Relaxed structures from a DFT study of interstitial F at the 1/2⟨111⟩ screw dislocation in Nb (Im-3m)

They can include metastable forms and reference structures, such as a clean host or a free molecule. Learned potentials proposed many of the starting structures, and made any amorphous part.

The defect in the dipole's cell (FNb405), relaxed in PBEsol with the first 198 atoms held:
406
Lattice="20.0833 -20.8592 1.4861 20.0833 20.8592 -1.4861 0 0 8.5031" pbc="T T T"
Nb 20.99 17.399 -1.175
Nb 15.645 8.146 -0.403
Nb 23.69 12.772 -0.394
Nb 19.711 10.424 -0.332
Nb 19.703 15.042 -0.294
Nb 15.62 3.591 -0.241
Nb 6.013 5.881 -0.106
Nb 15.473 -1.025 0.122
Nb 10.142 3.651 0.221
Nb 10.147 8.156 0.206
Nb 4.822 -1.022 0.353
Nb 26.31 12.783 0.428
Nb 14.277 5.873 0.534
Nb 14.278 10.423 0.451
Nb 11.457 -8.085 0.644
Nb 11.462 -3.385 0.558
Nb 18.362 8.129 0.621
Nb 22.372 10.425 0.586
Nb 18.365 12.718 0.604
Nb 22.359 15.099 0.624
Nb 8.775 1.329 0.714
Nb 4.669 3.598 0.686
Nb 7.535 -5.726 0.917
Nb 14.212 1.311 0.86
Nb 8.76 5.883 1.038
Nb 18.024 -5.757 1.225
Nb 3.562 -3.392 1.203
Nb 7.447 -1.036 1.178
Nb 22.016 -12.722 1.275
Nb 18.009 -10.43 1.293
Nb 14.088 -3.372 1.294
Nb 12.903 8.155 1.34
Nb 14.072 -8.076 1.438
Nb 3.401 1.272 1.47
Nb 12.898 3.611 1.486
Nb 17.011 10.423 1.508
Nb 24.991 15.132 1.475
Nb 17.003 5.857 1.586
Nb 21.047 12.747 1.558
Nb 10.148 -5.739 1.67
Nb 10.145 -1.034 1.655
Nb 20.99 17.399 1.659
Nb 16.892 1.268 1.823
Nb 7.389 3.617 1.793
Nb 20.809 -19.681 2.008
Nb 6.207 -3.37 2.03
Nb 16.736 -3.391 2.119
Nb 12.847 -1.041 2.131
Nb 20.678 -15.047 2.173
Nb 20.67 -10.429 2.211
Nb 11.53 5.879 2.225
Nb 24.733 -12.705 2.3
Nb 16.692 -8.084 2.259
Nb 2.158 -1.094 2.29
Nb 12.761 -5.727 2.421
Nb 6.077 1.315 2.434
Nb 15.645 8.146 2.431
Nb 23.69 12.772 2.44
Nb 19.711 10.424 2.502
Nb 19.703 15.042 2.541
Nb 11.511 1.324 2.578
Nb 15.62 3.591 2.593
Nb 8.84 -8.084 2.707
Nb 6.013 5.881 2.729
Nb 8.831 -3.384 2.768
Nb 15.473 -1.025 2.956
Nb 10.147 8.156 3.04
Nb 19.336 -8.107 3.14
Nb 10.142 3.651 3.055
Nb 23.371 -14.994 3.162
Nb 19.334 -12.752 3.156
Nb 23.37 -10.428 3.205
Nb 15.388 -5.726 3.211
Nb 4.822 -1.022 3.187
Nb 15.38 -10.431 3.275
Nb 14.278 10.423 3.285
Nb 26.31 12.783 3.262
Nb 27.473 -12.699 3.39
Nb 11.462 -3.385 3.392
Nb 14.277 5.873 3.369
Nb 22.372 10.425 3.42
Nb 18.365 12.718 3.439
Nb 11.457 -8.085 3.478
Nb 8.775 1.329 3.548
Nb 4.669 3.598 3.52
Nb 18.362 8.129 3.456
Nb 22.359 15.099 3.459
Nb 14.212 1.311 3.694
Nb 7.535 -5.726 3.752
Nb 8.76 5.883 3.872
Nb 22.059 -17.322 4
Nb 3.562 -3.392 4.038
Nb 7.447 -1.036 4.012
Nb 22.016 -12.722 4.109
Nb 18.009 -10.43 4.128
Nb 18.024 -5.757 4.059
Nb 14.088 -3.372 4.128
Nb 12.903 8.155 4.175
Nb 14.072 -8.076 4.272
Nb 3.401 1.272 4.305
Nb 12.898 3.611 4.321
Nb 17.011 10.423 4.342
Nb 24.991 15.132 4.309
Nb 17.003 5.857 4.421
Nb 21.047 12.747 4.392
Nb 10.148 -5.739 4.504
Nb 10.145 -1.034 4.489
Nb 20.99 17.399 4.494
Nb 7.389 3.617 4.627
Nb 16.892 1.268 4.657
Nb 20.809 -19.681 4.843
Nb 6.207 -3.37 4.864
Nb 20.678 -15.047 5.007
Nb 20.67 -10.429 5.046
Nb 16.736 -3.391 4.953
Nb 12.847 -1.041 4.966
Nb 24.733 -12.705 5.135
Nb 16.692 -8.084 5.093
Nb 2.158 -1.094 5.124
Nb 11.53 5.879 5.059
Nb 12.761 -5.727 5.255
Nb 6.077 1.315 5.268
Nb 15.645 8.146 5.265
Nb 19.711 10.424 5.336
Nb 23.69 12.772 5.275
Nb 11.511 1.324 5.412
Nb 15.62 3.591 5.428
Nb 19.703 15.042 5.375
Nb 8.84 -8.084 5.541
Nb 8.831 -3.384 5.602
Nb 6.013 5.881 5.563
Nb 15.473 -1.025 5.79
Nb 10.142 3.651 5.89
Nb 10.147 8.156 5.874
Nb 23.371 -14.994 5.996
Nb 19.334 -12.752 5.99
Nb 23.37 -10.427 6.039
Nb 19.336 -8.107 5.975
Nb 15.388 -5.726 6.045
Nb 4.822 -1.022 6.022
Nb 15.38 -10.431 6.11
Nb 14.278 10.423 6.12
Nb 26.31 12.783 6.096
Nb 27.473 -12.699 6.225
Nb 11.462 -3.385 6.226
Nb 14.277 5.873 6.203
Nb 11.457 -8.085 6.313
Nb 18.362 8.129 6.29
Nb 22.372 10.425 6.254
Nb 18.365 12.718 6.273
Nb 22.359 15.099 6.293
Nb 8.775 1.329 6.382
Nb 4.669 3.598 6.355
Nb 14.212 1.311 6.529
Nb 7.535 -5.726 6.586
Nb 8.76 5.883 6.706
Nb 22.059 -17.322 6.834
Nb 7.447 -1.036 6.847
Nb 22.016 -12.722 6.943
Nb 18.024 -5.757 6.894
Nb 3.562 -3.392 6.872
Nb 18.009 -10.43 6.962
Nb 14.088 -3.372 6.962
Nb 12.903 8.155 7.009
Nb 14.072 -8.075 7.106
Nb 3.401 1.272 7.139
Nb 24.991 15.132 7.143
Nb 12.898 3.611 7.155
Nb 17.011 10.423 7.177
Nb 21.047 12.747 7.226
Nb 10.148 -5.739 7.339
Nb 10.145 -1.034 7.324
Nb 17.003 5.857 7.255
Nb 16.892 1.268 7.491
Nb 7.389 3.617 7.461
Nb 20.809 -19.681 7.677
Nb 6.207 -3.37 7.699
Nb 20.678 -15.047 7.841
Nb 16.736 -3.391 7.787
Nb 12.847 -1.041 7.8
Nb 20.67 -10.429 7.88
Nb 16.692 -8.084 7.927
Nb 11.53 5.879 7.894
Nb 24.733 -12.705 7.969
Nb 2.158 -1.094 7.958
Nb 12.761 -5.727 8.089
Nb 6.077 1.315 8.103
Nb 11.511 1.324 8.247
Nb 8.84 -8.084 8.375
Nb 8.831 -3.384 8.437
Nb 23.371 -14.994 8.831
Nb 19.334 -12.752 8.824
Nb 19.336 -8.107 8.809
Nb 15.38 -10.431 8.944
Nb 23.37 -10.427 8.874
Nb 15.388 -5.726 8.88
Nb 27.473 -12.699 9.059
Nb 22.059 -17.322 9.669
Nb 11.528 10.422 -0.647
Nb 27.617 10.435 -0.598
Nb 23.686 8.088 -0.389
Nb 15.652 12.695 -0.417
Nb 19.695 5.81 -0.262
Nb 34.187 3.367 -0.189
Nb 19.563 1.176 -0.061
Nb 19.577 19.675 -0.133
Nb 30.297 1.039 0.042
Nb 30.227 5.744 0.17
Nb 36.988 -1.275 0.399
Nb 26.308 8.083 0.427
Nb 27.475 -3.683 0.502
Nb 26.246 3.407 0.584
Nb 22.348 5.762 0.647
Nb 32.937 1.018 0.657
Nb 36.828 3.389 0.654
Nb 18.327 17.317 0.711
Nb 18.313 3.533 0.767
Nb 31.632 -5.909 0.884
Nb 22.224 1.088 0.877
Nb 32.847 5.715 0.933
Nb 18.134 -1.095 1.023
Nb 22.05 -3.541 1.133
Nb 26.151 -1.321 1.098
Nb 18.024 -15.102 1.246
Nb 35.726 -3.612 1.196
Nb 31.624 -1.339 1.181
Nb 28.907 3.38 1.244
Nb 28.925 8.093 1.215
Nb 22.02 -8.132 1.263
Nb 12.914 12.687 1.338
Nb 14.071 -12.787 1.44
Nb 26.103 -10.428 1.433
Nb 26.107 -5.881 1.375
Nb 25.001 10.431 1.431
Nb 35.57 1.016 1.495
Nb 24.987 5.735 1.482
Nb 21.042 8.106 1.568
Nb 17.014 14.985 1.556
Nb 10.152 -10.428 1.674
Nb 30.24 -8.175 1.699
Nb 30.261 -3.66 1.719
Nb 20.973 3.456 1.708
Nb 24.877 1.034 1.76
Nb 31.556 3.376 1.857
Nb 34.374 -5.896 2
Nb 20.799 -1.187 1.959
Nb 31.541 8.074 1.992
Nb 20.681 -5.815 2.148
Nb 24.746 -3.581 2.169
Nb 11.528 10.423 2.188
Nb 27.617 10.436 2.236
Nb 16.69 -12.777 2.269
Nb 24.733 -8.153 2.298
Nb 34.316 -1.336 2.264
Nb 27.623 5.741 2.267
Nb 28.893 -1.406 2.403
Nb 38.233 1.088 2.411
Nb 23.685 8.089 2.445
Nb 15.651 12.696 2.418
Nb 12.765 -10.434 2.468
Nb 28.856 -10.434 2.545
Nb 28.864 -5.901 2.536
Nb 27.497 1.063 2.562
Nb 23.625 3.401 2.591
Nb 34.193 3.361 2.64
Nb 19.694 5.81 2.572
Nb 19.579 19.675 2.702
Nb 30.306 1.047 2.817
Nb 19.56 1.176 2.775
Nb 33.013 -3.624 2.946
Nb 23.477 -1.281 2.914
Nb 19.395 -17.404 3.046
Nb 19.386 -3.461 3.014
Nb 30.217 5.743 2.996
Nb 23.383 -5.857 3.141
Nb 15.392 -15.135 3.221
Nb 36.991 -1.275 3.231
Nb 27.49 -3.624 3.325
Nb 26.307 8.084 3.26
Nb 27.477 -8.163 3.392
Nb 26.271 3.39 3.409
Nb 32.946 1.015 3.482
Nb 36.836 3.391 3.486
Nb 22.348 5.763 3.481
Nb 18.328 17.317 3.546
Nb 18.312 3.533 3.602
Nb 31.63 -5.898 3.713
Nb 22.23 1.087 3.711
Nb 32.849 5.719 3.77
Nb 26.168 -1.3 3.93
Nb 18.136 -1.095 3.858
Nb 35.728 -3.609 4.029
Nb 22.053 -3.543 3.969
Nb 31.627 -1.342 4.016
Nb 28.922 8.096 4.05
Nb 18.025 -15.102 4.079
Nb 22.02 -8.133 4.096
Nb 28.918 3.403 4.075
Nb 26.109 -5.875 4.211
Nb 12.913 12.688 4.168
Nb 14.071 -12.787 4.273
Nb 26.103 -10.427 4.267
Nb 35.584 1.021 4.323
Nb 24.986 5.738 4.317
Nb 25 10.432 4.265
Nb 21.043 8.105 4.403
Nb 17.014 14.986 4.39
Nb 10.151 -10.429 4.509
Nb 30.238 -8.168 4.531
Nb 30.257 -3.659 4.545
Nb 20.976 3.456 4.542
Nb 24.86 1.047 4.583
Nb 31.6 3.42 4.68
Nb 34.374 -5.893 4.833
Nb 20.801 -1.188 4.793
Nb 31.539 8.08 4.827
Nb 20.68 -5.818 4.982
Nb 24.748 -3.592 4.996
Nb 11.528 10.423 5.02
Nb 16.69 -12.777 5.103
Nb 24.735 -8.151 5.129
Nb 34.332 -1.33 5.096
Nb 27.616 5.751 5.1
Nb 27.616 10.437 5.07
Nb 28.903 -1.408 5.173
Nb 38.231 1.089 5.249
Nb 12.764 -10.434 5.301
Nb 27.461 1.127 5.323
Nb 23.686 8.086 5.281
Nb 15.651 12.696 5.251
Nb 28.855 -10.433 5.377
Nb 28.856 -5.9 5.367
Nb 23.626 3.404 5.426
Nb 19.695 5.809 5.406
Nb 30.457 1.149 5.526
Nb 34.207 3.369 5.48
Nb 19.577 19.675 5.536
Nb 19.561 1.176 5.607
Nb 23.469 -1.28 5.745
Nb 33.015 -3.625 5.78
Nb 19.387 -3.462 5.849
Nb 30.229 5.754 5.838
Nb 19.396 -17.403 5.882
Nb 23.373 -5.863 5.975
Nb 15.397 -15.134 6.055
Nb 27.492 -3.621 6.14
Nb 36.993 -1.275 6.068
Nb 26.309 8.086 6.096
Nb 27.477 -8.168 6.227
Nb 26.272 3.391 6.242
Nb 32.961 1.019 6.321
Nb 36.832 3.393 6.326
Nb 22.347 5.762 6.316
Nb 18.312 3.533 6.436
Nb 18.326 17.316 6.38
Nb 22.23 1.086 6.549
Nb 31.627 -5.899 6.55
Nb 32.849 5.723 6.611
Nb 18.134 -1.095 6.691
Nb 22.054 -3.545 6.802
Nb 26.127 -1.338 6.753
F 28.911 0.214 6.845
Nb 18.024 -15.102 6.915
Nb 22.019 -8.135 6.931
Nb 35.725 -3.61 6.865
Nb 31.662 -1.364 6.851
Nb 28.918 3.427 6.921
Nb 28.926 8.094 6.884
Nb 26.103 -5.882 7.036
Nb 12.912 12.688 7.003
Nb 14.07 -12.788 7.107
Nb 26.101 -10.429 7.102
Nb 24.989 5.735 7.147
Nb 25 10.432 7.1
Nb 35.571 1.019 7.162
Nb 21.042 8.106 7.238
Nb 17.014 14.985 7.224
Nb 10.152 -10.428 7.344
Nb 30.238 -8.173 7.364
Nb 30.264 -3.674 7.383
Nb 24.876 1.034 7.425
Nb 20.974 3.457 7.375
Nb 31.554 3.374 7.546
Nb 20.799 -1.19 7.627
Nb 34.377 -5.898 7.667
Nb 31.541 8.083 7.662
Nb 20.679 -5.817 7.816
Nb 24.741 -3.598 7.831
Nb 16.691 -12.774 7.938
Nb 34.317 -1.338 7.936
Nb 27.618 5.748 7.937
Nb 24.737 -8.149 7.965
Nb 12.766 -10.432 8.136
Nb 38.232 1.089 8.084
Nb 28.855 -10.434 8.212
Nb 28.864 -5.917 8.199
Nb 28.871 -1.575 8.193
Nb 27.401 1.079 8.311
Nb 23.621 3.4 8.257
Nb 33.014 -3.64 8.616
Nb 23.464 -1.28 8.583
Nb 19.395 -17.403 8.717
Nb 19.385 -3.461 8.683
Nb 23.376 -5.858 8.81
Nb 15.396 -15.13 8.89
Nb 27.48 -8.168 9.061

The defect in the dipole's cell (FNb405), relaxed in PBEsol with the first 213 atoms held:
406
Lattice="20.0833 -20.8592 1.4861 20.0833 20.8592 -1.4861 0 0 8.5031" pbc="T T T"
Nb 20.99 17.399 -1.175
Nb 27.617 10.427 -0.593
Nb 15.645 8.146 -0.403
Nb 23.69 12.772 -0.394
Nb 19.711 10.424 -0.332
Nb 19.703 15.042 -0.294
Nb 15.62 3.591 -0.241
Nb 6.013 5.881 -0.106
Nb 19.572 19.676 -0.13
Nb 15.473 -1.025 0.122
Nb 10.142 3.651 0.221
Nb 4.822 -1.022 0.353
Nb 26.31 12.783 0.428
Nb 14.277 5.873 0.534
Nb 11.457 -8.085 0.644
Nb 11.462 -3.385 0.558
Nb 18.362 8.129 0.621
Nb 22.372 10.425 0.586
Nb 18.365 12.718 0.604
Nb 22.359 15.099 0.624
Nb 8.775 1.329 0.714
Nb 36.821 3.387 0.676
Nb 4.669 3.598 0.686
Nb 18.322 17.317 0.713
Nb 7.535 -5.726 0.917
Nb 14.212 1.311 0.86
Nb 8.76 5.883 1.038
Nb 3.562 -3.392 1.203
Nb 7.447 -1.036 1.178
Nb 18.022 -15.104 1.255
Nb 22.016 -12.722 1.275
Nb 18.009 -10.43 1.293
Nb 14.088 -3.372 1.294
Nb 12.903 8.155 1.34
Nb 14.072 -8.076 1.438
Nb 25.001 10.426 1.438
Nb 14.071 -12.788 1.451
Nb 3.401 1.272 1.47
Nb 12.898 3.611 1.486
Nb 17.011 10.423 1.508
Nb 24.991 15.132 1.475
Nb 17.003 5.857 1.586
Nb 21.045 8.102 1.573
Nb 21.047 12.747 1.558
Nb 10.149 -10.432 1.682
Nb 10.148 -5.739 1.67
Nb 10.145 -1.034 1.655
Nb 20.99 17.399 1.659
Nb 7.389 3.617 1.793
Nb 20.809 -19.681 2.008
Nb 6.207 -3.37 2.03
Nb 31.542 8.079 2.007
Nb 12.847 -1.041 2.131
Nb 20.678 -15.047 2.173
Nb 11.53 5.879 2.225
Nb 27.617 10.427 2.242
Nb 16.691 -12.777 2.273
Nb 16.692 -8.084 2.259
Nb 2.158 -1.094 2.29
Nb 12.761 -5.727 2.421
Nb 38.224 1.089 2.424
Nb 6.077 1.315 2.434
Nb 15.645 8.146 2.431
Nb 23.69 12.772 2.44
Nb 12.764 -10.432 2.472
Nb 19.711 10.424 2.502
Nb 19.703 15.042 2.541
Nb 11.511 1.324 2.578
Nb 15.62 3.591 2.593
Nb 8.84 -8.084 2.707
Nb 6.013 5.881 2.729
Nb 19.572 19.676 2.705
Nb 8.831 -3.384 2.768
Nb 15.473 -1.025 2.956
Nb 19.392 -17.403 3.054
Nb 10.142 3.651 3.055
Nb 15.39 -15.137 3.239
Nb 23.371 -14.994 3.162
Nb 19.334 -12.752 3.156
Nb 15.388 -5.726 3.211
Nb 4.822 -1.022 3.187
Nb 15.38 -10.431 3.275
Nb 26.31 12.783 3.262
Nb 11.462 -3.385 3.392
Nb 14.277 5.873 3.369
Nb 22.372 10.425 3.42
Nb 18.365 12.718 3.439
Nb 11.457 -8.085 3.478
Nb 8.775 1.329 3.548
Nb 36.821 3.387 3.51
Nb 4.669 3.598 3.52
Nb 18.362 8.129 3.456
Nb 22.359 15.099 3.459
Nb 18.322 17.317 3.547
Nb 14.212 1.311 3.694
Nb 7.535 -5.726 3.752
Nb 8.76 5.883 3.872
Nb 22.059 -17.322 4
Nb 3.562 -3.392 4.038
Nb 7.447 -1.036 4.012
Nb 18.022 -15.104 4.089
Nb 22.016 -12.722 4.109
Nb 18.009 -10.43 4.128
Nb 14.088 -3.372 4.128
Nb 12.903 8.155 4.175
Nb 14.071 -12.788 4.286
Nb 14.072 -8.076 4.272
Nb 3.401 1.272 4.305
Nb 12.898 3.611 4.321
Nb 17.011 10.423 4.342
Nb 25.001 10.426 4.272
Nb 24.991 15.132 4.309
Nb 17.003 5.857 4.421
Nb 21.044 8.102 4.407
Nb 21.047 12.747 4.392
Nb 10.149 -10.432 4.517
Nb 10.148 -5.739 4.504
Nb 10.145 -1.034 4.489
Nb 20.99 17.399 4.494
Nb 7.389 3.617 4.627
Nb 20.809 -19.681 4.843
Nb 31.542 8.079 4.841
Nb 6.207 -3.37 4.864
Nb 20.678 -15.047 5.007
Nb 12.847 -1.041 4.966
Nb 16.691 -12.777 5.107
Nb 16.692 -8.084 5.093
Nb 2.158 -1.094 5.124
Nb 11.53 5.879 5.059
Nb 27.617 10.427 5.076
Nb 12.764 -10.432 5.306
Nb 12.761 -5.727 5.255
Nb 38.224 1.089 5.258
Nb 6.077 1.315 5.268
Nb 15.645 8.146 5.265
Nb 19.711 10.424 5.336
Nb 23.69 12.772 5.275
Nb 11.511 1.324 5.412
Nb 15.62 3.591 5.428
Nb 19.703 15.042 5.375
Nb 8.84 -8.084 5.541
Nb 19.572 19.676 5.539
Nb 8.831 -3.384 5.602
Nb 6.013 5.881 5.563
Nb 15.473 -1.025 5.79
Nb 19.392 -17.404 5.888
Nb 10.142 3.651 5.89
Nb 23.371 -14.994 5.996
Nb 19.334 -12.752 5.99
Nb 15.388 -5.726 6.045
Nb 4.822 -1.022 6.022
Nb 15.39 -15.137 6.073
Nb 15.38 -10.431 6.11
Nb 26.31 12.783 6.096
Nb 11.462 -3.385 6.226
Nb 14.277 5.873 6.203
Nb 11.457 -8.085 6.313
Nb 36.821 3.387 6.344
Nb 18.362 8.129 6.29
Nb 22.372 10.425 6.254
Nb 18.365 12.718 6.273
Nb 22.359 15.099 6.293
Nb 8.775 1.329 6.382
Nb 4.669 3.598 6.355
Nb 18.322 17.317 6.382
Nb 14.212 1.311 6.529
Nb 7.535 -5.726 6.586
Nb 8.76 5.883 6.706
Nb 22.059 -17.322 6.834
Nb 7.447 -1.036 6.847
Nb 18.022 -15.104 6.923
Nb 22.016 -12.722 6.943
Nb 3.562 -3.392 6.872
Nb 18.009 -10.43 6.962
Nb 14.088 -3.372 6.962
Nb 12.903 8.155 7.009
Nb 14.071 -12.788 7.12
Nb 14.072 -8.075 7.106
Nb 3.401 1.272 7.139
Nb 25.001 10.426 7.107
Nb 24.991 15.132 7.143
Nb 12.898 3.611 7.155
Nb 21.045 8.102 7.242
Nb 17.011 10.423 7.177
Nb 21.047 12.747 7.226
Nb 10.148 -5.739 7.339
Nb 10.145 -1.034 7.324
Nb 17.003 5.857 7.255
Nb 10.149 -10.432 7.351
Nb 7.389 3.617 7.461
Nb 20.809 -19.681 7.677
Nb 6.207 -3.37 7.699
Nb 31.542 8.079 7.675
Nb 20.678 -15.047 7.841
Nb 12.847 -1.041 7.8
Nb 16.691 -12.777 7.942
Nb 16.692 -8.084 7.927
Nb 11.53 5.879 7.894
Nb 2.158 -1.094 7.958
Nb 12.764 -10.432 8.14
Nb 12.761 -5.727 8.089
Nb 38.224 1.089 8.092
Nb 6.077 1.315 8.103
Nb 11.511 1.324 8.247
Nb 8.84 -8.084 8.375
Nb 8.831 -3.384 8.437
Nb 19.392 -17.403 8.723
Nb 23.371 -14.994 8.831
Nb 19.334 -12.752 8.824
Nb 15.39 -15.137 8.907
Nb 15.38 -10.431 8.944
Nb 15.388 -5.726 8.88
Nb 22.059 -17.322 9.669
Nb 11.535 10.414 -0.645
Nb 23.689 8.088 -0.384
Nb 15.66 12.701 -0.421
Nb 19.692 5.813 -0.266
Nb 34.176 3.366 -0.151
Nb 19.554 1.176 -0.068
Nb 30.216 1.022 0.242
Nb 30.242 5.733 0.21
Nb 10.149 8.146 0.212
Nb 36.98 -1.275 0.41
Nb 26.315 8.08 0.441
Nb 14.286 10.421 0.456
Nb 26.293 3.406 0.575
Nb 22.348 5.768 0.646
Nb 27.643 -3.866 0.665
Nb 32.934 1.034 0.701
Nb 22.215 1.107 0.849
Nb 18.307 3.534 0.763
Nb 31.653 -5.914 0.851
Nb 18.14 -1.102 1.018
Nb 32.849 5.721 0.961
Nb 22.086 -3.54 1.106
Nb 26.129 -1.258 1.068
Nb 18.024 -5.758 1.225
Nb 35.712 -3.595 1.191
Nb 31.592 -1.336 1.151
Nb 28.931 8.083 1.237
Nb 22.016 -8.126 1.258
Nb 28.921 3.382 1.322
Nb 12.934 12.679 1.336
Nb 26.099 -10.446 1.429
Nb 26.11 -5.96 1.392
Nb 35.558 1.017 1.527
Nb 24.993 5.744 1.493
Nb 17.013 14.993 1.549
Nb 30.264 -8.209 1.695
Nb 30.297 -3.703 1.718
Nb 24.872 1.086 1.743
Nb 20.967 3.467 1.693
Nb 16.888 1.264 1.825
Nb 20.813 -1.188 1.939
Nb 31.552 3.374 1.949
Nb 34.382 -5.884 1.983
Nb 20.685 -5.808 2.141
Nb 24.772 -3.609 2.126
Nb 16.74 -3.394 2.119
Nb 28.869 -1.347 2.135
Nb 20.668 -10.428 2.213
Nb 11.541 10.407 2.195
Nb 24.728 -12.707 2.3
Nb 24.739 -8.162 2.294
Nb 34.297 -1.315 2.278
Nb 27.63 5.735 2.29
Nb 23.689 8.09 2.447
Nb 15.66 12.698 2.414
Nb 28.862 -10.461 2.548
Nb 28.9 -5.973 2.529
Nb 27.514 1.062 2.55
Nb 23.628 3.419 2.577
Nb 19.69 5.815 2.565
Nb 34.174 3.365 2.683
Nb 19.557 1.178 2.765
Nb 32.991 -3.625 2.922
Nb 23.479 -1.244 2.87
Nb 19.401 -3.464 3.009
Nb 30.243 5.731 3.046
Nb 10.15 8.146 3.047
Nb 19.337 -8.107 3.142
Nb 23.384 -5.854 3.132
Nb 30.216 1.019 3.082
Nb 23.363 -10.426 3.206
Nb 36.978 -1.275 3.243
Nb 27.508 -3.672 3.295
Nb 26.313 8.083 3.275
Nb 14.287 10.419 3.293
Nb 27.472 -12.71 3.394
Nb 27.485 -8.207 3.394
Nb 26.291 3.418 3.399
Nb 32.932 1.03 3.535
Nb 22.347 5.774 3.473
Nb 18.305 3.537 3.596
Nb 31.66 -5.912 3.698
Nb 22.203 1.119 3.678
Nb 26.133 -1.26 3.788
Nb 32.848 5.72 3.796
Nb 22.078 -3.541 3.946
Nb 18.138 -1.101 3.851
Nb 35.711 -3.594 4.025
Nb 31.582 -1.343 3.982
Nb 22.017 -8.128 4.094
Nb 18.025 -5.757 4.059
Nb 28.93 8.081 4.071
Nb 26.12 -5.903 4.204
Nb 28.919 3.385 4.156
Nb 12.927 12.687 4.168
Nb 26.1 -10.44 4.266
Nb 24.991 5.754 4.325
Nb 35.558 1.017 4.36
Nb 17.014 14.993 4.383
Nb 30.252 -8.187 4.524
Nb 30.245 -3.683 4.529
Nb 20.963 3.473 4.526
Nb 24.856 1.115 4.552
Nb 16.887 1.264 4.659
Nb 34.383 -5.881 4.822
Nb 20.807 -1.179 4.772
Nb 31.554 3.375 4.783
Nb 20.67 -10.426 5.046
Nb 20.688 -5.813 4.976
Nb 24.757 -3.585 4.953
Nb 16.738 -3.394 4.952
Nb 28.846 -1.308 4.953
Nb 11.537 10.412 5.022
Nb 24.728 -12.706 5.134
Nb 24.735 -8.152 5.126
Nb 34.296 -1.317 5.111
Nb 27.627 5.735 5.129
Nb 15.658 12.701 5.248
Nb 28.886 -5.941 5.341
Nb 23.69 8.089 5.283
Nb 28.86 -10.453 5.38
Nb 27.526 1.117 5.361
Nb 23.615 3.441 5.407
Nb 19.691 5.813 5.401
Nb 34.175 3.365 5.517
Nb 19.553 1.179 5.602
Nb 23.427 -1.222 5.681
Nb 32.99 -3.62 5.757
Nb 19.403 -3.465 5.845
Nb 30.228 1.024 5.913
Nb 30.24 5.733 5.88
Nb 10.149 8.147 5.879
Nb 23.365 -10.425 6.039
Nb 19.335 -8.108 5.975
Nb 23.388 -5.849 5.975
Nb 27.506 -3.678 6.013
Nb 36.979 -1.275 6.077
Nb 26.315 8.083 6.109
Nb 14.285 10.42 6.124
Nb 27.471 -12.707 6.226
Nb 27.481 -8.192 6.224
Nb 26.284 3.412 6.245
Nb 22.35 5.768 6.313
Nb 26.037 -1.045 6.418
Nb 32.937 1.033 6.37
Nb 18.306 3.535 6.431
Nb 31.652 -5.903 6.523
Nb 22.208 1.12 6.519
Nb 32.848 5.721 6.629
Nb 18.137 -1.102 6.687
Nb 22.069 -3.543 6.788
Nb 31.584 -1.342 6.822
Nb 22.015 -8.13 6.926
Nb 18.024 -5.758 6.893
Nb 35.713 -3.594 6.861
Nb 28.931 8.084 6.904
Nb 26.122 -5.904 7.031
Nb 28.926 3.386 7.001
Nb 12.932 12.686 7.003
Nb 26.097 -10.443 7.099
Nb 35.559 1.018 7.195
Nb 24.997 5.749 7.162
Nb 17.015 14.993 7.219
Nb 30.256 -8.194 7.366
Nb 30.249 -3.679 7.357
Nb 24.857 1.115 7.411
Nb 20.963 3.466 7.363
Nb 16.886 1.264 7.493
Nb 20.808 -1.185 7.618
Nb 31.556 3.378 7.616
Nb 34.385 -5.883 7.655
Nb 20.679 -5.815 7.81
Nb 24.744 -3.608 7.789
Nb 16.736 -3.394 7.785
F 26.856 -2.447 7.794
Nb 28.876 -1.318 7.794
Nb 20.668 -10.429 7.883
Nb 34.302 -1.314 7.947
Nb 24.727 -12.708 7.969
Nb 24.734 -8.159 7.952
Nb 27.629 5.738 7.961
Nb 28.856 -10.458 8.213
Nb 28.901 -5.971 8.173
Nb 27.521 1.064 8.226
Nb 23.625 3.425 8.241
Nb 23.481 -1.243 8.544
Nb 32.996 -3.618 8.582
Nb 19.399 -3.465 8.678
Nb 19.336 -8.107 8.81
Nb 23.376 -5.863 8.796
Nb 23.363 -10.428 8.873
Nb 27.471 -12.71 9.062
Nb 27.487 -8.206 9.056
